Relaxed structures from a DFT study of these cases:
- tetrakis(dimethylamido)hafnium adsorbed on a full inhibitor layer of butanethiol (bound by BuSH → C4H9S* + ½ H2; 5.6 per nm²) on bare TiN(100)
- the reaction Hf(NMe2)4 → C8H23HfN4* + H* (by C-H scission, on the surface's metal atoms; Hf(NMe2)4 = tetrakis(dimethylamido)hafnium) at a full inhibitor layer of butanethiol (bound by BuSH → C4H9S* + ½ H2; 5.6 per nm²) on bare TiN(100)
- the reaction [C4H9S]* + Hf(NMe2)4 → NMe2* + [C4H9S]Hf(NMe2)3 (Hf(NMe2)4 = tetrakis(dimethylamido)hafnium) at a full inhibitor layer of butanethiol (bound by BuSH → C4H9S* + ½ H2; 5.6 per nm²) on bare TiN(100)
- tetrakis(dimethylamido)hafnium adsorbed on a full inhibitor layer of butanethiol (bound by BuSH → C4H9S* + ½ H2; 5.6 per nm²), less one molecule per cell, on bare TiN(100)
- the reaction [C4H9S]* + Hf(NMe2)4 → NMe2* + [C4H9S]Hf(NMe2)3 (Hf(NMe2)4 = tetrakis(dimethylamido)hafnium) at a full inhibitor layer of butanethiol (bound by BuSH → C4H9S* + ½ H2; 5.6 per nm²), less one molecule per cell, on bare TiN(100)
- the reaction Hf(NMe2)4 → C8H23HfN4* + H* (by C-H scission, on the surface's metal atoms; Hf(NMe2)4 = tetrakis(dimethylamido)hafnium) at a full inhibitor layer of butanethiol (bound by BuSH → C4H9S* + ½ H2; 5.6 per nm²), less one molecule per cell, on bare TiN(100)

They can include metastable forms and reference structures, such as a clean host or a free molecule. Learned potentials proposed many of the starting structures, and made any amorphous part.

A slab (C48H114HfN84S10Ti80), relaxed in r2SCAN+rVV10 with the first 80 atoms held:
337
Lattice="13.3585 0 0 0 13.3585 0 0 0 32.5" pbc="T T F"
N 0 0 6
N 6.679 0 6
Ti 4.676 0.668 6
Ti 11.355 0.668 6
N 2.672 1.336 6
N 9.351 1.336 6
Ti 0.668 2.004 6
Ti 7.347 2.004 6
N 5.343 2.672 6
N 12.023 2.672 6
Ti 3.34 3.34 6
Ti 10.019 3.34 6
N 1.336 4.008 6
N 8.015 4.008 6
Ti 6.011 4.676 6
Ti 12.691 4.676 6
N 4.008 5.343 6
N 10.687 5.343 6
Ti 2.004 6.011 6
Ti 8.683 6.011 6
N 0 6.679 6
N 6.679 6.679 6
Ti 4.676 7.347 6
Ti 11.355 7.347 6
N 2.672 8.015 6
N 9.351 8.015 6
Ti 0.668 8.683 6
Ti 7.347 8.683 6
N 5.343 9.351 6
N 12.023 9.351 6
Ti 3.34 10.019 6
Ti 10.019 10.019 6
N 1.336 10.687 6
N 8.015 10.687 6
Ti 6.011 11.355 6
Ti 12.691 11.355 6
N 4.008 12.023 6
N 10.687 12.023 6
Ti 2.004 12.691 6
Ti 8.683 12.691 6
Ti 0 0 8.112
Ti 6.679 0 8.112
N 4.676 0.668 8.112
N 11.355 0.668 8.112
Ti 2.672 1.336 8.112
Ti 9.351 1.336 8.112
N 0.668 2.004 8.112
N 7.347 2.004 8.112
Ti 5.343 2.672 8.112
Ti 12.023 2.672 8.112
N 3.34 3.34 8.112
N 10.019 3.34 8.112
Ti 1.336 4.008 8.112
Ti 8.015 4.008 8.112
N 6.011 4.676 8.112
N 12.691 4.676 8.112
Ti 4.008 5.343 8.112
Ti 10.687 5.343 8.112
N 2.004 6.011 8.112
N 8.683 6.011 8.112
Ti 0 6.679 8.112
Ti 6.679 6.679 8.112
N 4.676 7.347 8.112
N 11.355 7.347 8.112
Ti 2.672 8.015 8.112
Ti 9.351 8.015 8.112
N 0.668 8.683 8.112
N 7.347 8.683 8.112
Ti 5.343 9.351 8.112
Ti 12.023 9.351 8.112
N 3.34 10.019 8.112
N 10.019 10.019 8.112
Ti 1.336 10.687 8.112
Ti 8.015 10.687 8.112
N 6.011 11.355 8.112
N 12.691 11.355 8.112
Ti 4.008 12.023 8.112
Ti 10.687 12.023 8.112
N 2.004 12.691 8.112
N 8.683 12.691 8.112
Ti 4.662 0.661 10.235
Ti 11.366 0.674 10.223
Ti 0.655 1.997 10.235
Ti 7.359 2.01 10.223
Ti 3.351 3.345 10.223
Ti 10.006 3.333 10.235
Ti 5.998 4.669 10.235
Ti 12.702 4.681 10.223
Ti 1.99 6.004 10.235
Ti 8.694 6.017 10.223
Ti 11.341 7.34 10.235
Ti 4.687 7.353 10.224
Ti 0.679 8.688 10.223
Ti 7.334 8.676 10.235
Ti 3.326 10.012 10.235
Ti 10.03 10.024 10.223
Ti 12.677 11.348 10.235
Ti 6.022 11.36 10.223
Ti 2.015 12.696 10.224
Ti 8.67 12.684 10.235
N 6.673 0.008 10.266
N 2.666 1.344 10.266
N 9.355 1.326 10.269
N 5.347 2.662 10.269
N 12.017 2.68 10.267
N 1.339 3.998 10.269
N 8.009 4.016 10.266
N 10.69 5.334 10.269
N 4.001 5.351 10.267
N 6.683 6.67 10.269
N 13.352 6.687 10.267
N 2.675 8.005 10.269
N 9.345 8.023 10.267
N 12.026 9.341 10.269
N 5.337 9.359 10.266
N 1.33 10.695 10.266
N 8.019 10.677 10.269
N 4.011 12.013 10.269
N 10.681 12.031 10.266
N 0.004 13.349 10.269
N 4.607 0.636 12.292
N 11.413 0.698 12.256
N 0.6 1.972 12.293
N 7.407 2.035 12.255
N 9.951 3.308 12.293
N 3.398 3.37 12.256
N 5.943 4.644 12.293
N 12.749 4.705 12.257
N 1.935 5.979 12.291
N 8.741 6.041 12.257
N 11.286 7.315 12.292
N 4.734 7.377 12.258
N 0.726 8.713 12.257
N 7.279 8.651 12.292
N 3.27 9.987 12.291
N 10.078 10.049 12.256
N 12.621 11.323 12.291
N 6.07 11.385 12.258
N 2.062 12.72 12.258
N 8.615 12.659 12.292
Ti 6.671 0.022 12.374
Ti 9.365 1.314 12.371
Ti 2.663 1.358 12.376
Ti 5.357 2.649 12.37
Ti 12.014 2.694 12.376
Ti 1.35 3.984 12.371
Ti 8.007 4.03 12.376
Ti 10.701 5.321 12.372
Ti 3.999 5.366 12.376
Ti 6.693 6.656 12.372
Ti 13.349 6.702 12.375
Ti 2.685 7.992 12.371
Ti 9.342 8.038 12.375
Ti 12.036 9.329 12.371
Ti 5.335 9.373 12.375
Ti 1.326 10.709 12.375
Ti 8.029 10.665 12.371
Ti 4.021 12 12.371
Ti 10.678 12.045 12.375
Ti 0.014 13.337 12.371
S 10.273 0.083 14.512
S 6.271 1.413 14.508
S 2.265 2.748 14.514
S 11.616 4.088 14.517
S 7.605 5.421 14.516
S 3.589 6.757 14.513
S 12.943 8.099 14.513
S 8.939 9.436 14.512
S 4.926 10.763 14.513
S 0.914 12.105 14.512
H 2.741 9.946 15.145
H 4.09 0.599 15.156
H 0.087 1.934 15.174
H 9.439 3.271 15.176
H 5.426 4.605 15.165
H 1.404 5.945 15.153
H 10.763 7.285 15.165
H 6.758 8.625 15.162
H 12.087 11.3 15.157
H 8.094 12.629 15.166
C 5.047 0.738 15.672
C 1.046 2.075 15.686
C 10.395 3.419 15.69
C 6.379 4.754 15.684
C 2.357 6.089 15.674
C 11.719 7.431 15.681
C 7.713 8.771 15.68
C 3.692 10.094 15.67
C 13.042 11.44 15.676
C 9.05 12.774 15.682
H 1.404 1.086 15.979
H 10.756 2.433 15.991
H 6.737 3.769 15.991
H 2.712 5.1 15.975
H 12.077 6.444 15.982
H 8.07 7.784 15.984
H 4.048 9.107 15.976
H 0.036 10.451 15.976
H 9.408 11.787 15.983
H 5.403 13.106 15.965
H 5.804 6.635 16.538
H 3.101 11.967 16.536
H 8.473 1.29 16.553
H 4.471 2.604 16.562
H 0.463 3.939 16.574
H 9.808 5.29 16.564
H 1.756 7.953 16.55
H 11.131 9.3 16.557
H 7.128 10.644 16.55
H 12.451 13.307 16.554
C 8.889 0.333 16.884
C 4.89 1.645 16.881
C 0.89 2.984 16.895
C 10.231 4.336 16.893
C 6.208 5.677 16.88
C 2.188 7.003 16.879
C 11.554 8.346 16.886
C 7.547 9.689 16.882
C 3.514 11.01 16.871
C 12.881 12.355 16.881
H 9.879 0.547 17.304
H 5.882 1.858 17.299
H 1.883 3.203 17.308
H 11.221 4.556 17.312
H 7.194 5.886 17.315
H 3.177 7.231 17.294
H 12.543 8.565 17.305
H 8.535 9.905 17.306
H 4.498 11.225 17.305
H 0.513 12.581 17.292
H 4.318 4.873 17.516
H 5.672 8.866 17.537
H 1.635 10.18 17.509
H 3.011 0.846 17.565
H 12.389 2.142 17.578
H 8.362 3.508 17.562
H 0.329 6.159 17.557
H 9.684 7.517 17.553
H 11.02 11.523 17.569
H 7.01 12.887 17.558
C 2.617 10.401 17.942
C 4.015 1.03 17.967
C 0.024 2.366 17.986
C 9.353 3.723 17.979
C 5.3 5.088 17.953
C 1.321 6.382 17.968
C 10.675 7.733 17.97
C 6.661 9.078 17.961
C 12.015 11.739 17.974
C 8.006 13.089 17.971
H 4.416 0.047 18.238
H 0.453 1.402 18.281
H 9.771 2.755 18.274
H 5.703 4.122 18.277
H 1.749 5.418 18.261
H 11.094 6.765 18.266
H 7.074 8.108 18.257
H 3.033 9.437 18.253
H 12.439 10.772 18.264
H 8.413 12.116 18.267
H 7.471 1.601 18.946
H 4.759 6.982 18.869
H 0.742 8.235 18.947
H 10.106 9.591 18.945
H 6.083 10.932 18.941
H 2.023 12.265 18.896
H 11.457 0.237 18.96
H 3.537 2.892 18.983
H 12.783 4.213 18.965
H 8.78 5.579 18.956
C 7.884 0.62 19.2
C 3.931 1.898 19.213
C 13.246 3.254 19.214
C 9.212 4.607 19.211
C 5.136 6 19.162
C 1.18 7.266 19.2
C 10.534 8.618 19.201
C 6.513 9.959 19.193
C 2.453 11.296 19.163
C 11.888 12.623 19.209
H 0.868 3.468 19.648
H 3.418 11.489 19.637
H 8.862 0.787 19.66
H 4.92 2.033 19.657
H 10.185 4.792 19.674
H 6.092 6.153 19.672
H 2.154 7.457 19.659
H 11.506 8.801 19.666
H 7.484 10.144 19.662
H 12.866 12.804 19.663
H 4.437 5.576 19.887
H 5.867 9.492 19.939
H 1.8 10.836 19.909
H 7.234 0.173 19.955
H 3.291 1.452 19.977
H 12.637 2.778 19.987
H 8.568 4.142 19.961
H 0.542 6.798 19.953
H 9.887 8.155 19.95
H 11.25 12.158 19.965
H 6.097 3.657 20.795
H 1.374 0.836 20.935
H 5.06 12.91 21.082
H 7.777 2.093 21.642
H 4.56 3.828 21.647
H 4.728 11.246 21.581
H 6.387 11.87 21.624
H 1.833 3.184 21.801
C 5.63 3.656 21.793
C 5.335 12.135 21.811
H 2.151 12.84 21.776
C 1.688 0.46 21.923
H 6.042 4.519 22.339
H 0.769 0.316 22.512
N 5.862 2.413 22.49
N 2.607 1.362 22.574
C 7.28 2.141 22.623
C 2.042 2.684 22.759
H 7.448 1.182 23.124
H 7.793 2.92 23.209
N 5.119 12.597 23.166
Hf 4.484 1.158 23.334
H 1.102 2.654 23.33
H 2.734 3.329 23.319
H 4.876 10.679 24.019
H 6.53 11.305 24.066
C 5.472 11.596 24.145
H 5.3 11.977 25.153
N 4.411 1.566 25.324
H 2.477 0.768 25.525
H 6.295 2.478 25.47
C 3.247 1.255 26.129
C 5.437 2.229 26.099
H 5.067 3.166 26.544
H 2.803 2.161 26.571
H 5.793 1.598 26.926
H 3.497 0.579 26.96

A slab (C48H114HfN84S10Ti80), relaxed in r2SCAN+rVV10 with the first 80 atoms held:
337
Lattice="13.3585 0 0 0 13.3585 0 0 0 32.5" pbc="T T F"
N 0 0 6
N 6.679 0 6
Ti 4.676 0.668 6
Ti 11.355 0.668 6
N 2.672 1.336 6
N 9.351 1.336 6
Ti 0.668 2.004 6
Ti 7.347 2.004 6
N 5.343 2.672 6
N 12.023 2.672 6
Ti 3.34 3.34 6
Ti 10.019 3.34 6
N 1.336 4.008 6
N 8.015 4.008 6
Ti 6.011 4.676 6
Ti 12.691 4.676 6
N 4.008 5.343 6
N 10.687 5.343 6
Ti 2.004 6.011 6
Ti 8.683 6.011 6
N 0 6.679 6
N 6.679 6.679 6
Ti 4.676 7.347 6
Ti 11.355 7.347 6
N 2.672 8.015 6
N 9.351 8.015 6
Ti 0.668 8.683 6
Ti 7.347 8.683 6
N 5.343 9.351 6
N 12.023 9.351 6
Ti 3.34 10.019 6
Ti 10.019 10.019 6
N 1.336 10.687 6
N 8.015 10.687 6
Ti 6.011 11.355 6
Ti 12.691 11.355 6
N 4.008 12.023 6
N 10.687 12.023 6
Ti 2.004 12.691 6
Ti 8.683 12.691 6
Ti 0 0 8.112
Ti 6.679 0 8.112
N 4.676 0.668 8.112
N 11.355 0.668 8.112
Ti 2.672 1.336 8.112
Ti 9.351 1.336 8.112
N 0.668 2.004 8.112
N 7.347 2.004 8.112
Ti 5.343 2.672 8.112
Ti 12.023 2.672 8.112
N 3.34 3.34 8.112
N 10.019 3.34 8.112
Ti 1.336 4.008 8.112
Ti 8.015 4.008 8.112
N 6.011 4.676 8.112
N 12.691 4.676 8.112
Ti 4.008 5.343 8.112
Ti 10.687 5.343 8.112
N 2.004 6.011 8.112
N 8.683 6.011 8.112
Ti 0 6.679 8.112
Ti 6.679 6.679 8.112
N 4.676 7.347 8.112
N 11.355 7.347 8.112
Ti 2.672 8.015 8.112
Ti 9.351 8.015 8.112
N 0.668 8.683 8.112
N 7.347 8.683 8.112
Ti 5.343 9.351 8.112
Ti 12.023 9.351 8.112
N 3.34 10.019 8.112
N 10.019 10.019 8.112
Ti 1.336 10.687 8.112
Ti 8.015 10.687 8.112
N 6.011 11.355 8.112
N 12.691 11.355 8.112
Ti 4.008 12.023 8.112
Ti 10.687 12.023 8.112
N 2.004 12.691 8.112
N 8.683 12.691 8.112
Ti 4.662 0.661 10.235
Ti 11.366 0.674 10.224
Ti 0.655 1.997 10.236
Ti 7.358 2.009 10.224
Ti 3.35 3.345 10.225
Ti 10.006 3.333 10.235
Ti 5.998 4.669 10.236
Ti 12.701 4.681 10.225
Ti 1.991 6.005 10.236
Ti 8.694 6.017 10.225
Ti 11.342 7.34 10.236
Ti 4.686 7.353 10.225
Ti 0.679 8.688 10.225
Ti 7.334 8.676 10.236
Ti 3.326 10.012 10.236
Ti 10.03 10.024 10.224
Ti 12.677 11.348 10.235
Ti 6.022 11.36 10.224
Ti 2.015 12.696 10.225
Ti 8.67 12.684 10.235
N 6.673 0.008 10.266
N 2.666 1.343 10.266
N 9.354 1.327 10.268
N 5.347 2.663 10.268
N 12.017 2.679 10.266
N 1.339 3.998 10.269
N 8.009 4.015 10.266
N 10.69 5.334 10.268
N 4.001 5.351 10.266
N 6.682 6.67 10.268
N 13.352 6.687 10.266
N 2.675 8.006 10.268
N 9.345 8.023 10.266
N 12.026 9.342 10.268
N 5.337 9.358 10.266
N 1.33 10.694 10.266
N 8.018 10.678 10.268
N 4.011 12.013 10.268
N 10.681 12.03 10.266
N 0.003 13.349 10.268
N 4.608 0.636 12.292
N 11.413 0.698 12.259
N 0.601 1.972 12.293
N 7.406 2.034 12.257
N 9.952 3.308 12.293
N 3.398 3.369 12.259
N 5.944 4.644 12.293
N 12.749 4.705 12.26
N 1.936 5.98 12.293
N 8.741 6.041 12.26
N 11.287 7.316 12.293
N 4.733 7.377 12.26
N 0.726 8.713 12.26
N 7.28 8.652 12.293
N 3.272 9.987 12.292
N 10.077 10.049 12.259
N 12.622 11.323 12.292
N 6.07 11.385 12.26
N 2.062 12.72 12.26
N 8.616 12.659 12.292
Ti 6.671 0.022 12.374
Ti 9.365 1.314 12.37
Ti 2.663 1.358 12.375
Ti 5.357 2.649 12.37
Ti 12.014 2.695 12.376
Ti 1.35 3.985 12.371
Ti 8.006 4.031 12.375
Ti 10.701 5.321 12.372
Ti 3.999 5.366 12.376
Ti 6.693 6.656 12.371
Ti 13.349 6.702 12.376
Ti 2.685 7.992 12.371
Ti 9.342 8.038 12.375
Ti 12.036 9.328 12.371
Ti 5.334 9.373 12.375
Ti 1.326 10.71 12.375
Ti 8.029 10.664 12.371
Ti 4.021 12 12.371
Ti 10.678 12.046 12.375
Ti 0.013 13.336 12.371
S 10.269 0.083 14.516
S 6.269 1.411 14.511
S 2.259 2.747 14.518
S 11.607 4.088 14.52
S 7.602 5.422 14.518
S 3.59 6.756 14.518
S 12.942 8.096 14.518
S 8.937 9.434 14.517
S 4.924 10.762 14.517
S 0.912 12.103 14.516
H 4.089 0.6 15.162
H 0.079 1.937 15.172
H 9.426 3.279 15.175
H 5.422 4.611 15.174
H 1.407 5.947 15.168
H 10.762 7.287 15.174
H 6.756 8.628 15.172
H 2.74 9.949 15.155
H 12.084 11.301 15.163
H 8.089 12.633 15.174
C 5.046 0.737 15.676
C 1.036 2.077 15.687
C 10.383 3.421 15.69
C 6.379 4.754 15.689
C 2.363 6.087 15.685
C 11.719 7.428 15.688
C 7.712 8.77 15.687
C 3.692 10.094 15.678
C 13.039 11.439 15.681
C 9.047 12.774 15.687
H 1.392 1.087 15.983
H 10.74 2.433 15.99
H 6.735 3.766 15.991
H 2.718 5.098 15.982
H 12.075 6.44 15.987
H 8.067 7.781 15.988
H 4.047 9.108 15.983
H 0.033 10.45 15.981
H 9.403 11.786 15.986
H 5.401 13.105 15.97
H 3.108 11.97 16.542
H 8.474 1.289 16.563
H 4.477 2.606 16.564
H 0.46 3.947 16.568
H 9.798 5.291 16.568
H 5.81 6.632 16.556
H 1.777 7.954 16.565
H 11.141 9.299 16.567
H 7.136 10.643 16.562
H 12.452 13.308 16.558
C 8.89 0.332 16.892
C 4.891 1.645 16.885
C 0.876 2.988 16.894
C 10.221 4.336 16.896
C 6.217 5.672 16.891
C 2.201 7 16.891
C 11.558 8.342 16.894
C 7.551 9.686 16.891
C 3.517 11.012 16.878
C 12.879 12.355 16.886
H 9.881 0.543 17.311
H 5.883 1.852 17.307
H 1.866 3.199 17.318
H 11.211 4.554 17.314
H 7.205 5.878 17.321
H 3.19 7.218 17.31
H 12.548 8.554 17.316
H 8.54 9.897 17.316
H 4.501 11.223 17.315
H 0.511 12.576 17.3
H 4.328 4.869 17.535
H 5.672 8.871 17.544
H 1.633 10.188 17.509
H 3.005 0.857 17.561
H 12.361 2.159 17.554
H 8.35 3.511 17.564
H 0.331 6.173 17.56
H 9.681 7.525 17.556
H 11.011 11.531 17.567
H 7.01 12.885 17.565
C 2.614 10.408 17.947
C 4.008 1.035 17.967
C 13.35 2.377 17.975
C 9.343 3.721 17.98
C 5.315 5.076 17.967
C 1.324 6.383 17.975
C 10.674 7.731 17.975
C 6.662 9.075 17.968
C 12.007 11.74 17.976
C 8.007 13.084 17.977
H 4.402 0.049 18.24
H 0.411 1.411 18.278
H 9.759 2.751 18.27
H 5.717 4.106 18.279
H 1.741 5.412 18.265
H 11.085 6.759 18.268
H 7.072 8.101 18.26
H 3.026 9.443 18.261
H 12.425 10.769 18.263
H 8.413 12.11 18.269
H 12.754 4.232 18.94
H 4.784 6.964 18.906
H 2.017 12.273 18.895
H 11.461 0.24 18.965
H 7.469 1.59 18.965
H 3.533 2.898 18.982
H 8.779 5.575 18.967
H 0.765 8.238 18.962
H 10.118 9.59 18.957
H 6.094 10.927 18.959
C 7.888 0.61 19.212
C 3.924 1.903 19.213
C 13.204 3.27 19.199
C 9.207 4.601 19.216
C 5.164 5.977 19.185
C 1.189 7.262 19.212
C 10.538 8.613 19.21
C 6.522 9.951 19.205
C 2.446 11.305 19.165
C 11.882 12.62 19.212
H 0.822 3.476 19.646
H 3.41 11.499 19.642
H 8.868 0.779 19.667
H 4.913 2.034 19.66
H 10.182 4.779 19.679
H 6.125 6.125 19.687
H 2.164 7.438 19.675
H 11.511 8.785 19.677
H 7.494 10.129 19.674
H 12.86 12.791 19.672
H 4.472 5.547 19.913
H 1.791 10.845 19.911
H 7.245 0.154 19.968
H 3.281 1.457 19.975
H 12.58 2.801 19.964
H 8.563 4.134 19.966
H 0.543 6.797 19.96
H 9.887 8.152 19.956
H 5.875 9.482 19.95
H 11.237 12.158 19.964
H 1.304 0.947 20.817
H 6.181 3.553 20.844
H 5.157 12.895 21.079
H 4.731 11.227 21.496
H 4.618 3.8 21.629
H 1.936 3.29 21.657
H 1.92 12.921 21.739
C 1.536 0.58 21.83
H 7.748 1.92 21.776
C 5.67 3.571 21.821
H 6.375 11.822 21.792
C 5.309 12.103 21.825
H 0.581 0.538 22.378
H 6.1 4.411 22.391
N 2.498 1.419 22.501
N 5.805 2.316 22.52
C 2.048 2.791 22.632
C 7.198 1.975 22.728
N 4.903 12.548 23.143
H 7.291 0.999 23.217
H 1.082 2.857 23.155
H 2.766 3.382 23.219
Hf 4.334 1.129 23.318
H 7.714 2.717 23.359
H 4.464 10.624 23.9
C 5.068 11.513 24.137
H 6.116 11.179 24.208
H 4.762 11.88 25.118
N 4.175 1.494 25.311
H 2.102 1.198 25.427
H 6.224 1.897 25.54
C 2.942 1.475 26.069
C 5.304 1.879 26.13
H 2.721 2.459 26.513
H 5.171 2.881 26.566
H 2.987 0.751 26.897
H 5.456 1.177 26.965
